Relaxed surfaces of LaCThN (P4/nmm)

Miller indices refer to the conventional cell with roughly a = 3.8 Å, c = 10.7 Å. A slab's termination, or an adsorbate's site, needn't be the most stable one. Unless it was free, the lattice is the bulk crystal's, which may come from another functional.

A (001) slab (2 C, 2 La, 2 N and 2 Th atoms), relaxed in RPBE:
8
Lattice="3.776 0 0 0 3.776 0 0 0 23.7738" pbc="T T F"
La 2.832 2.832 7.883
N 0.944 0.944 8.122
C 2.832 2.832 10.423
Th 0.944 0.944 10.48
Th 2.832 2.832 13.293
C 0.944 0.944 13.351
N 2.832 2.832 15.652
La 0.944 0.944 15.891

A (001) slab with H added as an adsorbate (8 C, 1 H, 8 La, 8 N and 8 Th atoms), relaxed in RPBE with the first 16 atoms held:
33
Lattice="7.5519 0 0 0 7.5519 0 0 0 23.7738" pbc="T T F"
La 2.832 2.832 6.633
La 6.608 2.832 6.633
La 2.832 6.608 6.633
La 6.608 6.608 6.633
N 0.944 0.944 6.872
N 4.72 0.944 6.872
N 0.944 4.72 6.872
N 4.72 4.72 6.872
Th 0.944 0.944 9.23
Th 4.72 0.944 9.23
C 2.832 2.832 9.173
C 6.608 2.832 9.173
Th 0.944 4.72 9.23
Th 4.72 4.72 9.23
C 2.832 6.608 9.173
C 6.608 6.608 9.173
Th 2.835 2.832 12.035
Th 6.613 6.608 12.001
Th 6.611 2.832 12.067
Th 2.836 6.608 12.067
C 0.962 0.956 12.177
C 4.711 0.959 12.179
C 0.962 4.708 12.177
C 4.711 4.705 12.179
N 6.581 2.832 14.426
N 2.81 6.608 14.427
N 6.614 6.608 14.398
La 0.898 0.883 14.63
La 4.784 0.893 14.629
N 2.835 2.832 14.561
La 0.898 4.781 14.63
La 4.784 4.77 14.629
H 2.829 2.832 15.606
